Relaxed structures: Fm-3m SrS(100) on P42/mnm SnO2(110)

5 cells of SrS(100) on 4 of SnO2(110), with [031] along [1-12]; the film is strained by −0.2% and −4.9% in the plane and +1.0% along its normal. The learned potential PET-MAD placed the film on the substrate, for up to three pairs of terminations. DFT then relaxed up to 6 Å on each side of the interface, with the rest of the substrate held and the rest of the film rigid, and the same atoms of each slab alone.

The interface (96 O, 30 S, 48 Sn and 30 Sr atoms), relaxed in r2SCAN+rVV10:
204
Lattice="6.4097 6.7203 0 -6.4097 6.7203 0 0 0 50.4" pbc="T T F"
O -0.001 0 6.746
O -3.206 6.721 6.746
O -0.001 6.721 6.746
O 3.204 6.721 6.746
O -1.602 2.111 7.919
O 1.602 2.111 7.919
O -1.603 4.6 7.916
O 1.602 4.6 7.916
Sn -4.808 6.716 7.911
Sn -1.603 6.716 7.911
Sn 1.602 6.716 7.911
Sn 4.807 6.716 7.911
O -1.602 8.831 7.919
O 1.602 8.831 7.919
O -1.603 11.32 7.916
O 1.602 11.32 7.916
Sn -0.001 3.356 8.181
Sn -3.206 10.076 8.181
Sn -0.001 10.076 8.181
Sn 3.204 10.076 8.181
O -3.203 6.716 9.359
O 0.001 6.716 9.359
O 3.206 6.716 9.359
O 0.001 13.437 9.359
O -0.001 3.359 10.174
O 3.204 3.359 10.174
O 0 10.08 10.174
O 3.204 10.08 10.174
Sn -3.205 6.718 11.405
Sn 0 6.718 11.405
Sn 3.205 6.718 11.405
Sn 0 13.438 11.405
Sn -1.603 3.358 11.494
Sn 1.602 3.358 11.494
O -4.807 5.403 11.453
O -1.602 5.403 11.453
O 1.602 5.403 11.453
O 4.807 5.403 11.453
O -4.807 8.033 11.452
O -1.602 8.033 11.452
O 1.602 8.033 11.452
O 4.807 8.033 11.452
Sn -1.603 10.078 11.494
Sn 1.602 10.078 11.494
O -3.205 3.36 12.751
O 0 3.36 12.751
O 3.205 3.36 12.751
O 0 10.08 12.751
O 0 0 13.499
O -3.205 6.72 13.499
O 0 6.72 13.499
O 3.205 6.72 13.499
O -1.602 2.054 14.805
O 1.602 2.054 14.805
Sn -3.205 3.36 14.805
Sn 0 3.36 14.805
Sn 3.205 3.36 14.805
O -1.602 4.666 14.805
O 1.602 4.666 14.805
Sn -4.807 6.72 14.805
Sn -1.602 6.72 14.805
Sn 1.602 6.72 14.805
Sn 4.807 6.72 14.805
O -1.602 8.774 14.805
O 1.602 8.774 14.805
Sn 0 10.08 14.805
O -1.602 11.386 14.805
O 1.602 11.386 14.805
O 0 0 16.111
O -3.205 6.72 16.111
O 0 6.72 16.111
O 3.205 6.72 16.111
O -3.205 3.36 16.859
O 0 3.36 16.859
O 3.205 3.36 16.859
O 0 10.08 16.859
Sn 0 0 18.165
Sn -1.602 3.36 18.165
Sn 1.602 3.36 18.165
O -4.807 5.414 18.165
O -1.602 5.414 18.165
O 1.602 5.414 18.165
O 4.807 5.414 18.165
Sn -3.205 6.72 18.165
Sn 0 6.72 18.165
Sn 3.205 6.72 18.165
O -4.807 8.026 18.165
O -1.602 8.026 18.165
O 1.602 8.026 18.165
O 4.807 8.026 18.165
Sn -1.602 10.08 18.165
Sn 1.602 10.08 18.165
O -3.205 3.36 19.471
O 0 3.36 19.471
O 3.205 3.36 19.471
O 0 10.08 19.471
O 0 0 20.219
O -3.205 6.72 20.219
O 0 6.72 20.219
O 3.205 6.72 20.219
Sn 1.603 6.72 21.426
O 1.616 2.047 21.528
O -1.605 2.053 21.52
Sn 0.009 3.354 21.499
O -1.6 4.668 21.519
O 1.608 4.668 21.504
Sn -1.639 6.718 21.519
Sn 4.844 6.723 21.518
O -1.607 8.768 21.521
O 1.598 8.772 21.505
Sn 3.195 10.087 21.499
O -1.596 11.394 21.519
O 1.59 11.396 21.526
Sn -4.807 6.721 21.612
Sn -3.196 10.084 21.553
Sn -0.007 10.078 21.553
O 3.18 6.685 22.749
O 0.025 6.756 22.75
O -3.187 6.722 22.925
O 6.391 6.722 22.925
O 0.04 3.369 23.516
O 3.165 10.071 23.516
O 3.238 3.399 23.61
O -0.033 10.042 23.61
Sn 0.01 6.731 24.708
Sn 3.195 6.712 24.707
Sn -1.603 3.361 24.776
O -1.521 5.432 24.81
O 4.726 8.011 24.809
Sn 1.59 3.356 24.911
Sn 1.615 10.087 24.911
O -4.864 5.439 25.027
O 1.592 5.462 24.995
O -4.751 8.004 25.023
O 1.613 7.98 24.995
Sn -0.022 0.078 25.094
O 4.737 5.46 25.121
Sn -3.183 6.645 25.095
O -1.532 7.982 25.119
Sn -1.602 10.081 25.066
O -0.066 3.27 26.097
O -3.139 3.454 26.097
O 3.13 3.364 26.22
O 0.075 10.078 26.22
S -0.28 0.393 27.625
S -2.924 6.334 27.625
Sr -1.602 3.365 28.088
Sr -4.219 8.976 28.205
Sr 1.016 11.193 28.202
Sr -0.312 7.549 28.548
Sr 3.519 5.901 28.55
S 0.849 4.879 28.655
S 2.358 8.571 28.657
S -1.602 10.085 28.839
S -1.602 3.365 31.449
S -4.191 8.695 31.448
S 0.987 11.476 31.448
Sr 0.958 4.704 31.525
Sr 2.248 8.747 31.525
Sr -0.323 0.681 31.576
Sr -2.881 6.049 31.575
S 3.552 6.062 31.571
S -0.347 7.389 31.57
Sr -1.602 10.086 31.615
S -0.32 0.677 34.565
Sr -1.602 3.366 34.565
S 0.962 4.71 34.565
S -2.884 6.054 34.565
Sr 3.526 6.054 34.565
Sr -0.32 7.398 34.565
Sr -4.166 8.742 34.565
S 2.244 8.742 34.565
S -1.602 10.086 34.565
Sr 0.962 11.43 34.565
Sr -0.32 0.677 37.606
S -1.602 3.366 37.606
Sr 0.962 4.71 37.606
Sr -2.884 6.054 37.606
S 3.526 6.054 37.606
S -0.32 7.398 37.606
S -4.166 8.742 37.606
Sr 2.244 8.742 37.606
Sr -1.602 10.086 37.606
S 0.962 11.43 37.606
S -0.315 0.682 40.632
Sr -1.599 3.369 40.65
S 0.967 4.714 40.632
S -2.879 6.058 40.632
Sr 3.529 6.057 40.65
Sr -0.317 7.401 40.65
Sr -4.162 8.745 40.65
S 2.249 8.746 40.632
S -1.597 10.09 40.632
Sr 0.965 11.433 40.65
Sr -0.314 0.679 43.619
Sr 0.968 4.712 43.619
Sr -2.878 6.056 43.619
Sr 2.25 8.744 43.619
Sr -1.596 10.088 43.619
S -1.595 3.368 43.663
S 3.532 6.056 43.663
S -0.313 7.4 43.663
S -4.159 8.744 43.663
S 0.969 11.432 43.663

The strained slab of Fm-3m SrS(100) alone (30 S and 30 Sr atoms), relaxed in r2SCAN+rVV10:
60
Lattice="6.4097 6.7203 0 -6.4097 6.7203 0 0 0 28.8" pbc="T T F"
S -0.319 0.682 6.823
S 0.964 4.713 6.821
S -2.88 6.057 6.824
S 2.245 8.746 6.821
S -1.6 10.089 6.821
Sr -1.6 3.369 6.87
Sr 3.527 6.058 6.868
Sr -0.318 7.401 6.868
Sr -4.164 8.745 6.869
Sr 0.963 11.434 6.869
Sr -0.322 0.682 9.834
Sr 0.96 4.714 9.835
Sr -2.886 6.058 9.835
Sr 2.242 8.746 9.836
Sr -1.604 10.09 9.834
S -1.604 3.371 9.856
S 3.523 6.059 9.856
S -0.322 7.403 9.856
S -4.168 8.747 9.857
S 0.96 11.434 9.857
S -0.323 0.68 12.881
Sr -1.605 3.368 12.881
S 0.959 4.713 12.881
S -2.887 6.056 12.881
Sr 3.523 6.056 12.881
Sr -0.323 7.401 12.881
Sr -4.169 8.745 12.881
S 2.241 8.745 12.881
S -1.605 10.089 12.881
Sr 0.959 11.433 12.881
Sr -0.323 0.68 15.922
S -1.605 3.368 15.922
Sr 0.959 4.713 15.922
Sr -2.887 6.056 15.922
S 3.523 6.056 15.922
S -0.323 7.401 15.922
S -4.169 8.745 15.922
Sr 2.241 8.745 15.922
Sr -1.605 10.089 15.922
S 0.959 11.433 15.922
S -0.318 0.685 18.948
S 0.964 4.717 18.948
S -2.882 6.061 18.948
S 2.246 8.749 18.948
S -1.6 10.093 18.948
Sr -1.602 3.371 18.966
Sr 3.526 6.059 18.966
Sr -0.32 7.404 18.966
Sr -4.165 8.748 18.966
Sr 0.962 11.436 18.966
Sr -0.317 0.682 21.935
Sr 0.965 4.714 21.935
Sr -2.881 6.058 21.935
Sr 2.247 8.746 21.935
Sr -1.599 10.091 21.935
S -1.598 3.371 21.979
S 3.529 6.059 21.979
S -0.316 7.403 21.979
S -4.162 8.747 21.979
S 0.965 11.435 21.979
